Relaxed structures: Pnnm Pd2B(110) on Pnnm FeAs2(001)

4 cells of Pd2B(110) on 3 of FeAs2(001), with [1-11] along [110]; the film is strained by +4.1% and +2.9% in the plane and −2.3% along its normal. The learned potential PET-MAD placed the film on the substrate, for up to three pairs of terminations. DFT then relaxed up to 6 Å on each side of the interface, with the rest of the substrate held and the rest of the film rigid, and the same atoms of each slab alone.

The interface (96 As, 32 B, 48 Fe and 64 Pd atoms), relaxed in r2SCAN+rVV10:
240
Lattice="5.2411 5.9521 0 -10.4822 5.9521 0 0 0 50.4" pbc="T T F"
As -8.764 5.07 7.657
As -3.522 5.07 7.657
As 1.719 5.07 7.657
As -6.957 6.836 7.66
As -1.716 6.836 7.66
As 3.525 6.836 7.66
Fe -2.618 2.978 7.786
Fe 2.623 2.978 7.786
Fe -2.618 8.931 7.786
As 0.93 2.15 9.006
As -6.167 3.803 9.005
As -0.926 3.803 9.005
Fe -10.479 5.953 9.02
Fe -5.237 5.953 9.02
Fe 0.004 5.953 9.02
As -4.311 8.102 9.006
As 0.93 8.102 9.006
As -6.167 9.755 9.005
Fe -2.62 2.977 10.506
Fe 2.621 2.977 10.506
As -8.791 5.133 10.477
As -3.55 5.133 10.477
As 1.691 5.133 10.477
As -6.927 6.774 10.476
As -1.686 6.774 10.476
As 3.555 6.774 10.476
Fe -2.62 8.929 10.506
Fe 0.002 0.001 11.908
As 0.94 2.162 11.898
As -6.179 3.789 11.898
As -0.938 3.789 11.898
Fe -5.239 5.954 11.908
Fe 0.002 5.954 11.908
As -4.301 8.114 11.898
As 0.94 8.114 11.898
As -6.179 9.741 11.898
Fe -2.621 2.976 13.331
Fe 2.621 2.976 13.331
As -8.797 5.134 13.331
As -3.556 5.134 13.331
As 1.685 5.134 13.331
As -6.926 6.77 13.331
As -1.685 6.77 13.331
As 3.556 6.77 13.331
Fe -2.621 8.928 13.331
Fe 0 0 14.763
As 0.935 2.158 14.763
As -6.177 3.794 14.763
As -0.936 3.794 14.763
Fe -5.241 5.952 14.763
Fe 0 5.952 14.763
As -4.306 8.11 14.763
As 0.935 8.11 14.763
As -6.177 9.746 14.763
Fe -2.621 2.976 16.194
Fe 2.621 2.976 16.194
As -8.797 5.134 16.194
As -3.556 5.134 16.194
As 1.685 5.134 16.194
As -6.926 6.77 16.194
As -1.685 6.77 16.194
As 3.556 6.77 16.194
Fe -2.621 8.928 16.194
Fe 0 0 17.626
As 0.935 2.158 17.626
As -6.177 3.794 17.626
As -0.936 3.794 17.626
Fe -5.241 5.952 17.626
Fe 0 5.952 17.626
As -4.306 8.11 17.626
As 0.935 8.11 17.626
As -6.177 9.746 17.626
Fe -2.621 2.976 19.058
Fe 2.621 2.976 19.058
As -8.797 5.134 19.058
As -3.556 5.134 19.058
As 1.685 5.134 19.058
As -6.926 6.77 19.058
As -1.685 6.77 19.058
As 3.556 6.77 19.058
Fe -2.621 8.928 19.058
Fe 0 0 20.49
As 0.935 2.158 20.49
As -6.177 3.794 20.49
As -0.936 3.794 20.49
Fe -5.241 5.952 20.49
Fe 0 5.952 20.49
As -4.306 8.11 20.49
As 0.935 8.11 20.49
As -6.177 9.746 20.49
Fe -2.621 2.976 21.921
Fe 2.621 2.976 21.921
As -8.797 5.134 21.921
As -3.556 5.134 21.921
As 1.685 5.134 21.921
As -6.926 6.77 21.921
As -1.685 6.77 21.921
As 3.556 6.77 21.921
Fe -2.621 8.928 21.921
Fe 0 0 23.353
As 0.935 2.158 23.353
As -6.177 3.794 23.353
As -0.936 3.794 23.353
Fe -5.241 5.952 23.353
Fe 0 5.952 23.353
As -4.306 8.11 23.353
As 0.935 8.11 23.353
As -6.177 9.746 23.353
Fe -2.623 2.978 24.8
As -8.792 5.132 24.767
As -3.553 5.135 24.812
As 1.693 5.136 24.79
As -6.921 6.762 24.781
As -1.675 6.762 24.815
As 3.558 6.763 24.79
Fe -7.857 8.922 24.762
Fe -2.61 8.917 24.795
As -0.896 3.793 26.145
As 0.954 2.152 26.197
As -6.182 3.781 26.208
Fe -10.478 5.949 26.16
Fe -5.239 5.922 26.225
Fe 0.022 5.967 26.241
As -4.312 8.082 26.2
As 0.962 8.121 26.241
As -6.173 9.731 26.189
As -8.864 5.082 27.632
Fe -7.843 8.909 27.57
Fe -2.641 8.9 27.65
Fe -2.552 2.991 27.67
As 1.759 5.136 27.682
As -6.932 6.713 27.659
As 3.616 6.764 27.69
As -3.577 5.164 27.807
As -1.653 6.77 27.754
As -0.865 4.082 28.822
As -6.121 3.714 29.032
As -4.638 8.072 29.02
Fe 5.23 5.939 29.055
Fe 0.192 5.956 29.122
As 1.396 1.896 29.179
Fe -5.403 5.905 29.171
As 1.103 8.072 29.201
As -6.343 9.843 29.233
Pd -0.861 2.129 30.139
Pd -8.323 5.194 30.136
Pd -2.616 8.211 30.255
Pd -2.464 4.758 30.515
B 1.43 6.267 30.793
B -10.129 6.279 30.992
B -6.131 6.589 30.979
Pd 1.005 4.247 31.196
B -7.329 9.491 31.196
Pd -6.222 4.427 31.419
Pd 3.488 5.629 31.37
Pd -0.275 7.386 31.422
Pd -7.999 7.52 31.409
B -2.151 6.586 31.584
B -3.312 9.633 31.605
Pd -3.003 2.328 31.682
B -4.175 4.045 31.723
Pd -5.365 8.71 31.679
B -1.089 3.438 31.792
Pd -4.194 6.166 31.888
Pd -0.038 1.942 32.737
Pd -4.054 11.149 32.723
Pd -1.16 5.176 32.871
Pd -2.482 8.241 32.928
Pd 2.848 3.448 33.394
Pd 1.494 6.255 33.415
Pd -6.44 6.385 33.443
Pd -4.998 3.356 33.506
Pd -2.256 2.839 34.447
Pd 4.234 5.815 34.534
Pd -4.898 8.809 34.494
Pd -3.589 5.826 34.589
B -0.342 1.906 34.802
B -5.625 4.918 34.775
B 2.252 4.894 34.787
B 1.001 7.831 34.768
B -6.901 7.918 34.758
B -4.314 10.876 34.795
B -1.648 4.908 34.857
B -2.95 7.912 34.885
Pd 0.286 3.947 35.075
Pd -8.897 6.987 35.056
Pd -1.013 6.968 35.125
Pd -2.378 10.018 35.131
Pd -4.776 3.479 36.143
Pd -6.086 6.455 36.143
Pd 1.775 6.455 36.143
Pd -7.397 9.431 36.143
Pd -0.862 1.709 36.825
Pd -2.172 4.685 36.825
Pd -3.483 7.661 36.825
Pd -4.793 10.637 36.825
Pd -7.183 4.175 37.912
Pd 0.679 4.175 37.912
Pd -8.493 7.151 37.912
Pd -0.631 7.151 37.912
B -0.013 0.302 38.17
B -5.252 3.264 38.161
B -1.323 3.278 38.17
B 2.61 3.264 38.161
B -6.562 6.24 38.161
B 1.3 6.24 38.161
B -2.634 6.255 38.17
B -3.944 9.23 38.17
Pd -3.316 2.353 38.449
Pd -4.627 5.329 38.449
Pd 3.235 5.329 38.449
Pd -5.937 8.305 38.449
Pd -0.476 1.869 39.522
Pd -1.787 4.845 39.522
Pd -3.097 7.821 39.522
Pd -4.407 10.797 39.522
Pd 2.15 3.057 40.155
Pd -7.022 6.033 40.155
Pd 0.84 6.033 40.155
Pd -0.471 9.009 40.155
Pd -2.839 2.577 41.353
Pd -4.149 5.553 41.353
Pd 3.712 5.553 41.353
Pd -5.459 8.53 41.353
B -6.169 4.633 41.549
B 1.693 4.633 41.549
B -7.479 7.609 41.549
B 0.382 7.609 41.549
B -0.949 1.645 41.589
B -2.259 4.622 41.589
B -3.57 7.598 41.589
B -4.88 10.574 41.589
Pd -0.331 3.708 41.734
Pd -9.503 6.684 41.734
Pd -1.642 6.684 41.734
Pd -2.952 9.66 41.734
Pd -5.366 3.212 42.789
Pd 2.496 3.212 42.789
Pd -6.676 6.188 42.789
Pd 1.186 6.188 42.789

The strained slab of Pnnm Pd2B(110) alone (32 B and 64 Pd atoms), relaxed in r2SCAN+rVV10:
96
Lattice="5.2411 5.9521 0 -10.4822 5.9521 0 0 0 25.6" pbc="T T F"
Pd -0.361 1.895 6.543
Pd -1.66 4.877 6.54
Pd -2.967 7.854 6.539
Pd -4.289 10.825 6.542
Pd -6.6 4.422 7.526
Pd 1.261 4.423 7.526
Pd -7.91 7.399 7.526
Pd -0.049 7.399 7.525
B -4.661 3.515 7.675
B -5.972 6.489 7.675
B 1.891 6.491 7.675
B -7.281 9.466 7.675
B -0.745 3.507 7.772
B -9.917 6.483 7.772
B -2.056 6.483 7.772
B -3.366 9.459 7.772
Pd -2.79 2.575 7.962
Pd 3.762 5.549 7.962
Pd -4.098 5.551 7.96
Pd -5.408 8.524 7.96
Pd 0.195 2.145 9.135
Pd -8.978 5.12 9.134
Pd -1.118 5.119 9.135
Pd -2.429 8.095 9.135
Pd -5.053 3.332 9.751
Pd 2.812 3.333 9.75
Pd -6.361 6.308 9.751
Pd 1.5 6.308 9.751
Pd -2.184 2.853 10.788
Pd -3.495 5.83 10.788
Pd 4.367 5.83 10.787
Pd -4.805 8.806 10.788
B -0.244 1.943 11.125
B -5.485 4.915 11.091
B -1.555 4.918 11.125
B 2.377 4.916 11.09
B -6.795 7.892 11.09
B -2.866 7.894 11.125
B 1.066 7.892 11.09
B -4.175 10.871 11.125
Pd 0.383 4.007 11.418
Pd -8.789 6.983 11.418
Pd -0.927 6.983 11.417
Pd -2.237 9.959 11.417
Pd -4.632 3.512 12.441
Pd -5.942 6.488 12.441
Pd 1.92 6.488 12.441
Pd -7.252 9.464 12.441
Pd -0.718 1.742 13.124
Pd -2.028 4.718 13.124
Pd -3.338 7.694 13.124
Pd -4.649 10.67 13.124
Pd -7.038 4.208 14.211
Pd 0.823 4.208 14.211
Pd -8.349 7.184 14.211
Pd -0.487 7.184 14.211
B 0.131 0.336 14.469
B -5.107 3.297 14.46
B -1.179 3.312 14.469
B 2.754 3.297 14.46
B -6.418 6.273 14.46
B -2.489 6.288 14.469
B 1.444 6.273 14.46
B -3.8 9.264 14.469
Pd -3.172 2.386 14.748
Pd -4.482 5.362 14.748
Pd 3.38 5.362 14.748
Pd -5.792 8.338 14.748
Pd -0.332 1.902 15.821
Pd -1.642 4.878 15.821
Pd -2.953 7.854 15.821
Pd -4.263 10.831 15.821
Pd 2.294 3.09 16.453
Pd -6.878 6.066 16.453
Pd 0.984 6.066 16.453
Pd -0.326 9.042 16.453
Pd -2.695 2.611 17.651
Pd -4.005 5.587 17.651
Pd 3.857 5.587 17.651
Pd -5.315 8.563 17.651
B -6.024 4.666 17.848
B 1.837 4.666 17.848
B -7.335 7.642 17.848
B 0.527 7.642 17.848
B -0.805 1.679 17.887
B -2.115 4.655 17.887
B -3.425 7.631 17.887
B -4.735 10.607 17.887
Pd -0.187 3.741 18.033
Pd -9.359 6.717 18.033
Pd -1.497 6.717 18.033
Pd -2.808 9.693 18.033
Pd -5.221 3.245 19.087
Pd 2.64 3.245 19.087
Pd -6.532 6.221 19.087
Pd 1.33 6.221 19.087
